Relaxed structures from a DFT study of Tl on Si's site at the coherent twin boundary on (111) in Si (Fd-3m)

They can include metastable forms, forms that only their symmetry keeps from distorting, and reference structures, such as a clean host or a free molecule. Many lattices were held, and may come from another functional. Learned potentials proposed many of the starting structures, and made any amorphous part.

A periodic cell with the fault and a point defect at one site (287 Si and 1 Tl atoms, charge -1), relaxed in r2SCAN:
288
Lattice="11.54 -6.6626 0 0 13.3252 0 0 0 37.7229" pbc="T T T"
Si 5.769 -3.324 2.343
Si 9.622 -3.335 2.343
Si 3.846 -0.012 2.296
Si 7.694 -0.001 2.345
Si 1.912 3.338 2.296
Si 5.78 3.337 2.296
Si 9.61 3.328 2.343
Si 0.006 6.659 2.343
Si 3.846 6.664 2.345
Si 7.686 6.659 2.343
Si 11.538 6.662 2.345
Si 1.923 10.001 2.343
Si 3.846 2.221 2.947
Si 7.693 -4.442 3.124
Si 1.926 -1.103 3.131
Si 5.767 -1.103 3.131
Si 9.62 -1.112 3.127
Si 0.007 2.22 3.131
Si 7.685 2.22 3.131
Si 1.928 5.547 3.132
Si 5.764 5.546 3.131
Si 9.612 5.55 3.127
Si 0 8.884 3.124
Si 3.846 8.888 3.128
Si 11.499 -4.459 5.494
Si 5.803 -1.138 5.495
Si 9.626 -1.117 5.486
Tl 3.846 2.221 5.475
Si 7.732 2.203 5.494
Si 11.539 2.22 5.483
Si 9.605 5.545 5.486
Si 1.916 5.594 5.494
Si 5.775 5.594 5.495
Si 3.846 8.894 5.487
Si 7.692 8.883 5.483
Si 1.888 12.187 5.494
Si 3.846 -2.209 6.263
Si 7.714 -2.244 6.261
Si 1.786 1.031 6.32
Si 5.905 1.031 6.32
Si 9.647 1.102 6.262
Si 0.01 4.434 6.263
Si 7.681 4.434 6.263
Si 11.517 4.419 6.261
Si 3.846 4.599 6.32
Si 1.914 7.803 6.261
Si 5.778 7.803 6.262
Si 9.585 7.764 6.261
Si 7.697 -2.222 8.62
Si 11.539 -2.223 8.62
Si 1.888 1.089 8.643
Si 5.802 1.09 8.643
Si 9.617 1.104 8.621
Si 7.691 4.439 8.62
Si 11.533 4.44 8.62
Si 3.845 4.479 8.644
Si 1.924 7.776 8.62
Si 5.765 7.776 8.621
Si 9.613 7.766 8.62
Si 3.845 11.104 8.62
Si 5.772 -3.33 9.408
Si 9.615 -3.338 9.407
Si 3.845 0.002 9.397
Si 7.709 -0.012 9.442
Si 1.925 3.328 9.397
Si 5.765 3.328 9.397
Si 9.615 3.325 9.407
Si 0.003 6.662 9.408
Si 3.845 6.682 9.443
Si 7.687 6.663 9.407
Si 11.521 6.651 9.443
Si 1.918 9.995 9.407
Si 5.77 -3.33 11.783
Si 9.617 -3.337 11.783
Si 3.845 -0.002 11.774
Si 7.707 -0.011 11.806
Si 1.922 3.329 11.774
Si 5.768 3.329 11.774
Si 9.613 3.325 11.783
Si 0.003 6.66 11.783
Si 3.845 6.678 11.806
Si 7.687 6.66 11.783
Si 11.524 6.652 11.806
Si 1.92 9.995 11.783
Si 3.845 -2.22 12.569
Si 7.696 -2.23 12.581
Si 1.919 1.106 12.565
Si 5.771 1.107 12.565
Si 9.623 1.108 12.581
Si 0.001 4.438 12.569
Si 3.845 4.443 12.565
Si 7.689 4.438 12.569
Si 11.534 4.432 12.581
Si 1.917 7.778 12.581
Si 5.772 7.778 12.581
Si 9.606 7.77 12.581
Si 7.693 -2.228 14.931
Si 1.923 1.108 14.919
Si 5.769 1.108 14.919
Si 9.62 1.109 14.931
Si 0 4.439 14.922
Si 3.846 4.439 14.919
Si 7.692 4.439 14.922
Si 11.538 4.435 14.931
Si 1.919 7.774 14.931
Si 5.773 7.774 14.931
Si 9.612 7.772 14.931
Si 3.846 11.103 14.922
Si 5.769 -1.112 15.707
Si 9.617 -1.114 15.709
Si 0 2.218 15.707
Si 3.846 2.218 15.706
Si 7.692 2.218 15.707
Si 1.923 5.549 15.707
Si 5.768 5.549 15.707
Si 9.614 5.549 15.709
Si -0.001 8.881 15.722
Si 3.846 8.883 15.709
Si 7.692 8.881 15.722
Si 1.922 12.213 15.707
Si 5.769 -1.112 18.061
Si 9.617 -1.113 18.063
Si 0 2.219 18.061
Si 3.847 2.219 18.06
Si 7.693 2.219 18.061
Si 1.923 5.55 18.061
Si 5.77 5.55 18.061
Si 9.616 5.55 18.063
Si 0 8.881 18.072
Si 3.847 8.882 18.063
Si 7.693 8.882 18.072
Si 1.924 12.213 18.061
Si 9.618 -3.333 18.85
Si 3.846 -0.002 18.847
Si 7.693 -0.002 18.847
Si 1.923 3.329 18.847
Si 5.769 3.329 18.847
Si 9.615 3.329 18.85
Si 0 6.659 18.85
Si 3.846 6.66 18.847
Si 7.692 6.659 18.85
Si 1.924 9.993 18.85
Si 0 13.323 18.847
Si 5.769 9.993 18.85
Si 5.77 -3.332 21.203
Si 9.618 -3.332 21.203
Si 0.001 -0.001 21.201
Si 3.847 -0.001 21.201
Si 7.694 -0.001 21.201
Si 1.924 3.33 21.202
Si 5.77 3.33 21.202
Si 9.616 3.33 21.203
Si 0.001 6.66 21.203
Si 3.847 6.661 21.201
Si 7.693 6.661 21.203
Si 1.924 9.993 21.203
Si 3.847 -2.221 21.988
Si 7.694 -2.222 21.987
Si 1.924 1.109 21.987
Si 5.77 1.109 21.987
Si 9.617 1.109 21.987
Si 0.001 4.44 21.988
Si 3.847 4.44 21.987
Si 7.693 4.44 21.988
Si 1.924 7.772 21.987
Si 5.77 7.772 21.987
Si 9.617 7.771 21.987
Si 0 11.103 21.987
Si 9.618 -5.552 24.341
Si 3.848 -2.22 24.341
Si 7.694 -2.22 24.341
Si 1.924 1.111 24.341
Si 5.771 1.111 24.341
Si 9.617 1.11 24.341
Si 0.001 4.442 24.341
Si 3.848 4.442 24.341
Si 7.694 4.442 24.341
Si 1.925 7.773 24.341
Si 5.771 7.773 24.341
Si 0.001 11.105 24.341
Si 7.694 -4.442 25.125
Si 1.924 -1.111 25.125
Si 5.771 -1.111 25.125
Si 9.618 -1.111 25.125
Si 0.001 2.221 25.125
Si 3.847 2.221 25.126
Si 7.694 2.221 25.125
Si 1.924 5.552 25.125
Si 5.771 5.552 25.125
Si 9.617 5.552 25.125
Si 0.001 8.883 25.125
Si 3.847 8.884 25.125
Si 7.695 -4.44 27.476
Si 1.926 -1.109 27.477
Si 5.771 -1.109 27.477
Si 9.618 -1.109 27.477
Si 0.002 2.223 27.477
Si 3.848 2.222 27.478
Si 7.694 2.223 27.477
Si 1.924 5.553 27.477
Si 5.772 5.553 27.477
Si 9.618 5.554 27.477
Si 0.001 8.885 27.476
Si 3.848 8.885 27.477
Si 5.772 -3.33 28.265
Si 9.618 -3.33 28.265
Si 0.002 0.002 28.262
Si 3.848 0.001 28.267
Si 7.694 0.002 28.262
Si 1.925 3.333 28.267
Si 5.771 3.333 28.267
Si 9.618 3.332 28.265
Si 0.001 6.664 28.265
Si 3.848 6.663 28.262
Si 7.695 6.664 28.265
Si 1.924 9.995 28.265
Si 5.771 -3.33 30.638
Si 9.617 -3.329 30.638
Si 0.004 0.003 30.633
Si 3.848 0.002 30.64
Si 7.692 0.004 30.633
Si 1.925 3.333 30.64
Si 5.771 3.333 30.641
Si 9.618 3.334 30.638
Si 0.001 6.665 30.639
Si 3.848 6.662 30.633
Si 7.695 6.665 30.638
Si 1.924 9.995 30.638
Si 7.695 -4.44 31.428
Si 1.924 -1.109 31.426
Si 5.772 -1.109 31.426
Si 9.614 -1.106 31.421
Si 0.001 2.222 31.426
Si 3.848 2.223 31.431
Si 7.695 2.223 31.426
Si 1.925 5.555 31.426
Si 5.771 5.555 31.426
Si 9.622 5.557 31.421
Si 0.001 8.886 31.428
Si 3.848 8.88 31.421
Si 7.694 -4.44 33.782
Si 1.924 -1.11 33.778
Si 5.77 -1.11 33.778
Si 9.609 -1.104 33.771
Si 0 2.223 33.778
Si 3.847 2.222 33.784
Si 7.695 2.223 33.778
Si 1.923 5.554 33.778
Si 5.771 5.554 33.778
Si 9.625 5.558 33.77
Si 0.001 8.885 33.782
Si 3.847 8.876 33.77
Si 11.53 -2.213 34.547
Si 7.705 4.449 34.547
Si 3.847 11.094 34.547
Si 9.618 -5.55 34.567
Si 7.693 -2.219 34.567
Si 1.922 1.111 34.566
Si 5.773 1.111 34.566
Si 9.616 1.113 34.567
Si 3.847 4.446 34.566
Si 1.924 7.774 34.567
Si 5.771 7.774 34.566
Si 0.002 11.106 34.567
Si 9.617 -5.55 36.923
Si 7.692 -2.22 36.923
Si 11.525 -2.212 36.894
Si 1.924 1.112 36.921
Si 5.769 1.112 36.921
Si 9.616 1.112 36.923
Si 3.847 4.442 36.921
Si 7.708 4.451 36.894
Si 1.922 7.772 36.923
Si 5.771 7.773 36.923
Si 0.001 11.105 36.923
Si 3.846 11.088 36.894
Si 5.768 -3.331 37.707
Si 9.617 -3.328 37.707
Si 0.001 0.001 37.71
Si 3.847 -0.027 37.677
Si 7.692 0.001 37.709
Si 11.538 0 37.707
Si 1.899 3.347 37.677
Si 5.794 3.346 37.677
Si 9.617 3.334 37.707
Si 3.847 6.663 37.71
Si 7.695 6.663 37.707
Si 1.925 9.994 37.707

A periodic cell with the fault and a point defect at one site (287 Si and 1 Tl atoms, charge -1), relaxed in r2SCAN:
288
Lattice="11.54 -6.6626 0 0 13.3252 0 0 0 37.7229" pbc="T T T"
Si 9.586 -3.325 2.343
Si 3.847 -0.161 2.283
Si 0.011 0.006 2.343
Si 7.683 0.006 2.343
Si 11.519 0.022 2.343
Si 9.647 3.339 2.343
Si 1.785 3.411 2.283
Si 5.909 3.411 2.283
Si 3.847 6.65 2.343
Si 7.715 6.685 2.343
Si 1.914 9.963 2.343
Si 5.779 9.963 2.343
Si 7.694 -4.442 3.122
Si 11.5 -4.426 3.113
Si 5.777 -1.154 3.113
Si 9.607 -1.106 3.119
Tl 3.847 2.22 3.122
Si 7.734 2.237 3.113
Si 1.89 5.579 3.113
Si 5.805 5.579 3.113
Si 9.627 5.558 3.12
Si 0 8.883 3.122
Si 3.847 8.872 3.119
Si 1.918 12.171 3.113
Si 7.694 -4.443 5.481
Si 1.929 -1.105 5.476
Si 5.765 -1.106 5.476
Si 9.613 -1.11 5.478
Si 0.008 2.222 5.476
Si 7.686 2.222 5.476
Si 1.926 5.544 5.476
Si 5.768 5.544 5.476
Si 9.62 5.553 5.478
Si 0 8.883 5.481
Si 3.847 8.878 5.478
Si 3.847 2.22 5.653
Si 9.623 -5.55 6.262
Si 7.688 -2.218 6.262
Si 11.539 -2.221 6.262
Si 1.915 1.105 6.308
Si 5.78 1.104 6.308
Si 9.611 1.113 6.262
Si 7.696 4.442 6.262
Si 3.847 4.452 6.307
Si 1.923 7.766 6.262
Si 5.77 7.766 6.262
Si 0.006 11.107 6.262
Si 3.847 11.101 6.262
Si 3.847 -2.222 8.618
Si 7.695 -2.221 8.619
Si 1.9 1.096 8.648
Si 5.794 1.096 8.648
Si 9.617 1.107 8.619
Si 0.001 4.44 8.618
Si 7.693 4.44 8.618
Si 11.538 4.442 8.619
Si 3.847 4.468 8.648
Si 1.925 7.773 8.619
Si 5.768 7.773 8.619
Si 9.617 7.769 8.619
Si 5.772 -3.331 9.407
Si 9.617 -3.335 9.406
Si 3.847 0 9.409
Si 7.709 -0.01 9.433
Si 1.924 3.33 9.409
Si 5.77 3.33 9.409
Si 9.617 3.328 9.406
Si 0.002 6.662 9.407
Si 3.847 6.678 9.434
Si 7.692 6.662 9.406
Si 11.526 6.653 9.434
Si 1.922 9.994 9.406
Si 5.771 -3.331 11.782
Si 9.618 -3.334 11.782
Si 3.847 -0.003 11.783
Si 7.702 -0.006 11.8
Si 1.922 3.331 11.783
Si 5.772 3.331 11.783
Si 9.617 3.328 11.782
Si 0.002 6.661 11.782
Si 3.847 6.671 11.8
Si 7.692 6.661 11.782
Si 11.532 6.656 11.8
Si 1.923 9.994 11.782
Si 7.695 -2.227 12.578
Si 1.922 1.108 12.571
Si 5.772 1.108 12.571
Si 9.622 1.11 12.578
Si 0 4.44 12.572
Si 3.847 4.442 12.571
Si 7.694 4.44 12.572
Si 11.539 4.435 12.578
Si 1.92 7.775 12.578
Si 5.774 7.775 12.578
Si 9.612 7.772 12.578
Si 3.847 11.103 12.572
Si 9.614 -5.552 14.928
Si 7.694 -2.225 14.928
Si 1.924 1.109 14.923
Si 5.77 1.109 14.923
Si 9.62 1.111 14.928
Si 0 4.441 14.924
Si 3.847 4.441 14.923
Si 7.695 4.441 14.924
Si 1.921 7.774 14.929
Si 5.773 7.774 14.929
Si 0 11.1 14.928
Si 3.847 11.102 14.924
Si 7.694 -4.443 15.717
Si 1.924 -1.112 15.708
Si 5.77 -1.112 15.708
Si 9.617 -1.112 15.71
Si 0 2.22 15.708
Si 3.847 2.22 15.708
Si 7.694 2.22 15.708
Si 1.923 5.551 15.708
Si 5.77 5.551 15.708
Si 9.617 5.551 15.71
Si 0 8.882 15.717
Si 3.847 8.882 15.71
Si 7.693 -4.442 18.068
Si 1.924 -1.111 18.062
Si 5.77 -1.111 18.062
Si 9.617 -1.111 18.064
Si 0 2.221 18.062
Si 3.847 2.22 18.062
Si 7.693 2.221 18.062
Si 1.923 5.551 18.062
Si 5.77 5.551 18.062
Si 9.617 5.552 18.064
Si 0 8.883 18.068
Si 3.847 8.883 18.064
Si 5.769 -3.331 18.849
Si 9.617 -3.332 18.849
Si 0 -0.001 18.848
Si 3.847 0 18.848
Si 7.693 -0.001 18.848
Si 1.923 3.331 18.848
Si 5.77 3.331 18.848
Si 9.616 3.331 18.849
Si 0 6.661 18.849
Si 3.847 6.662 18.848
Si 7.693 6.661 18.849
Si 1.924 9.994 18.849
Si 5.77 -3.331 21.203
Si 9.617 -3.331 21.203
Si 0 0 21.202
Si 3.846 0 21.202
Si 7.693 0 21.202
Si 1.923 3.331 21.202
Si 5.77 3.331 21.202
Si 9.616 3.331 21.203
Si 0 6.662 21.203
Si 3.846 6.662 21.202
Si 7.693 6.662 21.203
Si 1.923 9.994 21.203
Si 9.616 -5.552 21.987
Si 3.846 -2.221 21.987
Si 7.693 -2.221 21.987
Si 1.923 1.11 21.987
Si 5.77 1.11 21.987
Si 9.616 1.11 21.987
Si 0 4.441 21.987
Si 3.846 4.441 21.987
Si 7.693 4.441 21.987
Si 1.923 7.773 21.987
Si 5.769 7.773 21.987
Si 0 11.104 21.987
Si 9.616 -5.552 24.341
Si 3.846 -2.22 24.34
Si 7.693 -2.22 24.341
Si 1.923 1.111 24.341
Si 5.769 1.111 24.341
Si 9.616 1.111 24.341
Si -0.001 4.442 24.34
Si 3.846 4.442 24.341
Si 7.693 4.442 24.34
Si 1.923 7.774 24.341
Si 5.769 7.774 24.341
Si 0 11.105 24.341
Si 7.693 -4.441 25.125
Si 1.923 -1.11 25.125
Si 5.769 -1.11 25.125
Si 9.616 -1.11 25.125
Si 0 2.222 25.125
Si 3.846 2.221 25.126
Si 7.693 2.222 25.125
Si 1.922 5.552 25.125
Si 5.77 5.552 25.125
Si 9.616 5.552 25.125
Si -0.001 8.884 25.125
Si 3.846 8.884 25.125
Si 7.693 -4.441 27.477
Si 1.924 -1.109 27.476
Si 5.768 -1.109 27.476
Si 9.616 -1.109 27.477
Si 0 2.223 27.476
Si 3.846 2.222 27.478
Si 7.692 2.223 27.476
Si 1.922 5.552 27.476
Si 5.77 5.552 27.476
Si 9.616 5.553 27.477
Si -0.001 8.885 27.477
Si 3.846 8.885 27.477
Si 5.77 -3.33 28.266
Si 9.616 -3.33 28.265
Si 0.001 0.002 28.26
Si 3.846 0.001 28.267
Si 7.691 0.002 28.26
Si 1.923 3.332 28.267
Si 5.769 3.332 28.267
Si 9.616 3.332 28.265
Si 0 6.664 28.266
Si 3.846 6.662 28.26
Si 7.692 6.664 28.265
Si 1.922 9.995 28.265
Si 5.769 -3.331 30.639
Si 9.616 -3.33 30.639
Si 0.004 0.004 30.63
Si 3.846 0.002 30.64
Si 7.688 0.004 30.63
Si 1.923 3.332 30.641
Si 5.769 3.332 30.641
Si 9.616 3.333 30.639
Si -0.001 6.664 30.639
Si 3.846 6.659 30.63
Si 7.693 6.664 30.639
Si 1.923 9.995 30.639
Si 7.693 -4.44 31.428
Si 1.922 -1.109 31.427
Si 5.77 -1.109 31.427
Si 9.609 -1.105 31.417
Si 0 2.222 31.427
Si 3.846 2.222 31.433
Si 7.693 2.221 31.427
Si 1.924 5.553 31.427
Si 5.769 5.554 31.427
Si 9.623 5.558 31.417
Si -0.001 8.885 31.428
Si 3.846 8.877 31.417
Si 7.693 -4.441 33.782
Si 1.925 -1.109 33.779
Si 5.767 -1.109 33.779
Si 9.604 -1.103 33.765
Si 0.001 2.223 33.779
Si 3.846 2.222 33.788
Si 7.691 2.223 33.78
Si 1.922 5.551 33.78
Si 5.77 5.551 33.779
Si 9.629 5.56 33.765
Si 0 8.884 33.782
Si 3.846 8.87 33.765
Si 11.523 -2.211 34.54
Si 7.71 4.452 34.54
Si 3.846 11.086 34.54
Si 9.619 -5.549 34.565
Si 7.69 -2.219 34.565
Si 1.923 1.111 34.574
Si 5.77 1.111 34.574
Si 9.614 1.113 34.565
Si 3.846 4.443 34.574
Si 1.922 7.77 34.565
Si 5.77 7.771 34.565
Si 0.003 11.106 34.565
Si 9.618 -5.549 36.922
Si 7.69 -2.221 36.922
Si 11.523 -2.211 36.885
Si 1.927 1.112 36.932
Si 5.767 1.112 36.932
Si 9.615 1.113 36.922
Si 3.847 4.438 36.932
Si 7.71 4.452 36.885
Si 1.921 7.77 36.922
Si 5.772 7.77 36.922
Si 0.003 11.104 36.922
Si 3.847 11.085 36.885
Si 9.615 -3.327 37.705
Si 0.001 0.001 37.708
Si 3.847 -0.039 37.681
Si 7.692 0.001 37.708
Si 11.535 0 37.705
Si 9.619 3.336 37.705
Si 1.889 3.351 37.681
Si 5.804 3.351 37.681
Si 3.847 6.662 37.708
Si 7.698 6.662 37.705
Si 1.926 9.99 37.705
Si 5.767 9.99 37.705

A periodic cell with the fault and a point defect at one site (287 Si and 1 Tl atoms, charge -1), relaxed in r2SCAN:
288
Lattice="11.54 -6.6626 0 0 13.3252 0 0 0 37.7229" pbc="T T T"
Si 5.767 -3.329 2.338
Si 9.619 -3.338 2.335
Si 3.839 0.002 2.335
Si 7.694 0.001 2.342
Si 1.921 3.324 2.335
Si 5.774 3.334 2.338
Si 9.622 3.338 2.335
Si 0 6.659 2.338
Si 3.847 6.663 2.342
Si 7.701 6.665 2.335
Si 1.918 10 2.335
Si 0 0.001 2.517
Si 7.692 -4.44 3.122
Si 5.764 -1.106 3.123
Si 9.617 -1.117 3.123
Si 3.849 2.222 3.122
Si 7.7 2.225 3.123
Si 1.924 5.546 3.123
Si 5.776 5.556 3.123
Si 0 8.882 3.122
Si 3.841 8.887 3.123
Si 1.934 -1.116 3.169
Si 0.001 2.233 3.169
Si 9.607 5.547 3.17
Si 7.694 -4.442 5.479
Si 1.947 -1.124 5.511
Si 5.77 -1.112 5.482
Si 9.618 -1.109 5.482
Si 0 2.249 5.511
Si 3.846 2.221 5.48
Si 7.692 2.222 5.482
Si 9.593 5.539 5.511
Si 1.922 5.554 5.482
Si 5.77 5.551 5.482
Si 0 8.885 5.479
Si 3.848 8.885 5.482
Si 9.617 -5.552 6.268
Si 3.861 -2.229 6.292
Si 7.695 -2.22 6.265
Si 1.923 1.111 6.268
Si 5.77 1.11 6.265
Si 9.616 1.112 6.265
Si 3.845 4.442 6.265
Si 7.679 4.434 6.292
Si 0 4.459 6.292
Si 1.924 7.775 6.265
Si 5.771 7.772 6.265
Si 0 11.105 6.268
Si 9.614 -5.551 8.62
Si 3.857 -2.227 8.637
Si 7.694 -2.221 8.62
Si 1.925 1.112 8.62
Si 5.769 1.11 8.62
Si 9.616 1.112 8.62
Si 3.845 4.442 8.62
Si 7.683 4.436 8.638
Si 0 4.454 8.637
Si 1.923 7.774 8.62
Si 5.77 7.772 8.62
Si 0 11.102 8.62
Si 5.778 -3.336 9.419
Si 9.617 -3.33 9.411
Si 0 0 9.406
Si 3.848 -0.001 9.411
Si 7.693 0 9.408
Si 1.923 3.333 9.411
Si 5.762 3.327 9.419
Si 9.615 3.331 9.411
Si 0 6.672 9.419
Si 3.847 6.663 9.408
Si 7.692 6.662 9.411
Si 1.925 9.994 9.411
Si 5.774 -3.334 11.79
Si 9.616 -3.331 11.784
Si 0 0 11.78
Si 3.847 0 11.784
Si 7.693 0 11.782
Si 1.924 3.332 11.784
Si 5.766 3.329 11.79
Si 9.616 3.331 11.784
Si 0 6.667 11.79
Si 3.847 6.663 11.782
Si 7.693 6.663 11.784
Si 1.924 9.993 11.784
Si 9.617 -5.553 12.571
Si 3.847 -2.222 12.571
Si 7.695 -2.22 12.574
Si 1.923 1.11 12.571
Si 5.77 1.108 12.574
Si 9.615 1.111 12.574
Si 0 4.443 12.571
Si 3.845 4.443 12.574
Si 7.692 4.441 12.571
Si 1.925 7.774 12.574
Si 5.77 7.771 12.574
Si 0 11.105 12.571
Si 9.617 -5.552 14.923
Si 3.847 -2.221 14.923
Si 7.694 -2.22 14.925
Si 1.923 1.11 14.923
Si 5.77 1.109 14.925
Si 9.616 1.111 14.925
Si 0 4.442 14.923
Si 3.846 4.442 14.925
Si 7.693 4.442 14.923
Si 1.924 7.773 14.925
Si 5.77 7.772 14.925
Si 0 11.105 14.923
Si 7.694 -4.442 15.708
Si 1.923 -1.111 15.707
Si 5.77 -1.111 15.709
Si 9.617 -1.111 15.709
Si 0 2.221 15.707
Si 3.846 2.22 15.708
Si 7.693 2.221 15.709
Si 1.923 5.552 15.709
Si 5.77 5.551 15.709
Si 9.617 5.552 15.707
Si 0 8.884 15.708
Si 3.847 8.884 15.709
Si 7.694 -4.442 18.062
Si 1.923 -1.11 18.061
Si 5.77 -1.111 18.062
Si 9.617 -1.11 18.062
Si 0 2.221 18.061
Si 3.847 2.221 18.062
Si 7.694 2.221 18.063
Si 1.923 5.552 18.062
Si 5.77 5.552 18.063
Si 9.617 5.552 18.061
Si 0 8.884 18.062
Si 3.847 8.884 18.062
Si 5.77 -3.331 18.847
Si 9.617 -3.332 18.847
Si 0 0 18.847
Si 3.846 0 18.847
Si 7.693 0 18.847
Si 1.923 3.331 18.847
Si 5.77 3.331 18.847
Si 9.617 3.331 18.847
Si 0 6.663 18.847
Si 3.847 6.662 18.847
Si 7.694 6.662 18.847
Si 1.923 9.994 18.847
Si 5.77 -3.331 21.2
Si 9.617 -3.332 21.201
Si 0 0 21.201
Si 3.847 0 21.201
Si 7.694 0 21.201
Si 1.924 3.331 21.201
Si 5.771 3.332 21.2
Si 9.617 3.332 21.201
Si 0 6.662 21.2
Si 3.847 6.663 21.201
Si 7.694 6.663 21.201
Si 1.923 9.994 21.201
Si 9.617 -5.552 21.986
Si 3.846 -2.221 21.986
Si 7.693 -2.221 21.985
Si 1.923 1.11 21.986
Si 5.77 1.111 21.985
Si 9.617 1.11 21.985
Si 0 4.441 21.986
Si 3.847 4.441 21.985
Si 7.694 4.442 21.986
Si 1.923 7.773 21.985
Si 5.77 7.773 21.985
Si 0 11.104 21.986
Si 9.617 -5.552 24.34
Si 3.846 -2.22 24.34
Si 7.693 -2.221 24.338
Si 1.924 1.111 24.34
Si 5.77 1.112 24.338
Si 9.618 1.11 24.338
Si 0 4.441 24.34
Si 3.848 4.441 24.338
Si 7.695 4.442 24.34
Si 1.923 7.773 24.338
Si 5.77 7.775 24.338
Si 0 11.104 24.34
Si 7.693 -4.442 25.125
Si 1.923 -1.11 25.125
Si 5.77 -1.109 25.121
Si 9.615 -1.111 25.121
Si 0 2.22 25.125
Si 3.847 2.221 25.125
Si 7.695 2.22 25.121
Si 1.925 5.551 25.121
Si 5.77 5.554 25.121
Si 9.618 5.553 25.125
Si 0 8.883 25.125
Si 3.845 8.883 25.121
Si 7.693 -4.44 27.477
Si 1.923 -1.109 27.478
Si 5.77 -1.107 27.472
Si 9.615 -1.112 27.472
Si 0.001 2.22 27.478
Si 3.849 2.222 27.477
Si 7.697 2.22 27.472
Si 1.926 5.55 27.472
Si 5.771 5.556 27.472
Si 9.618 5.553 27.477
Si 0.001 8.882 27.477
Si 3.844 8.883 27.472
Si 5.764 -3.328 28.254
Si 9.617 -3.331 28.265
Si 0 0 28.271
Si 3.847 0 28.265
Si 7.694 0 28.264
Si 1.924 3.331 28.265
Si 5.776 3.335 28.254
Si 9.617 3.332 28.265
Si 0 6.656 28.254
Si 3.847 6.663 28.264
Si 7.694 6.663 28.265
Si 1.924 9.995 28.265
Si 5.758 -3.324 30.623
Si 9.616 -3.333 30.638
Si 0.001 0 30.646
Si 3.846 0.003 30.638
Si 7.694 0 30.639
Si 1.925 3.33 30.638
Si 5.783 3.339 30.623
Si 9.62 3.332 30.638
Si 0.001 6.649 30.623
Si 3.847 6.663 30.639
Si 7.695 6.665 30.638
Si 1.921 9.994 30.638
Si 7.677 -4.431 31.404
Si 1.925 -1.11 31.436
Si 5.768 -1.108 31.426
Si 9.616 -1.113 31.426
Si 0.001 2.222 31.436
Si 3.864 2.231 31.404
Si 7.697 2.222 31.426
Si 1.925 5.55 31.426
Si 5.773 5.555 31.426
Si 9.617 5.553 31.436
Si 0.001 8.864 31.404
Si 3.844 8.885 31.426
Si 7.677 -4.432 33.747
Si 3.864 2.231 33.747
Si 0 8.864 33.747
Si 1.921 -1.109 33.792
Si 5.769 -1.107 33.782
Si 9.615 -1.113 33.782
Si 0.001 2.218 33.792
Si 7.697 2.221 33.782
Si 1.926 5.55 33.782
Si 5.772 5.555 33.782
Si 9.62 5.554 33.792
Si 3.844 8.883 33.782
Si 9.584 -5.532 34.541
Si 1.957 1.13 34.541
Si 0.001 11.066 34.541
Si 3.847 -2.22 34.567
Si 7.689 -2.221 34.565
Si 5.773 1.115 34.565
Si 9.62 1.107 34.565
Si 0.001 4.441 34.567
Si 3.852 4.442 34.565
Si 7.695 4.443 34.567
Si 1.922 7.77 34.565
Si 5.768 7.778 34.565
Si 9.479 -5.472 36.866
Si 3.837 -2.214 36.925
Si 7.672 -2.198 36.926
Si 5.801 1.118 36.926
Si 9.608 1.08 36.926
Si 2.061 1.19 36.865
Si 0.001 4.43 36.925
Si 7.704 4.448 36.925
Si 3.869 4.465 36.926
Si 1.932 7.743 36.926
Si 5.739 7.78 36.926
Si 0 10.946 36.866
Si 5.761 -3.326 37.702
Si 9.584 -3.304 37.695
Tl 0 0 37.71
Si 3.887 0.017 37.695
Si 7.694 0 37.705
Si 5.781 3.337 37.702
Si 9.611 3.289 37.695
Si 1.958 3.358 37.695
Si 0 6.652 37.702
Si 3.847 6.663 37.705
Si 7.654 6.679 37.695
Si 1.93 9.952 37.695
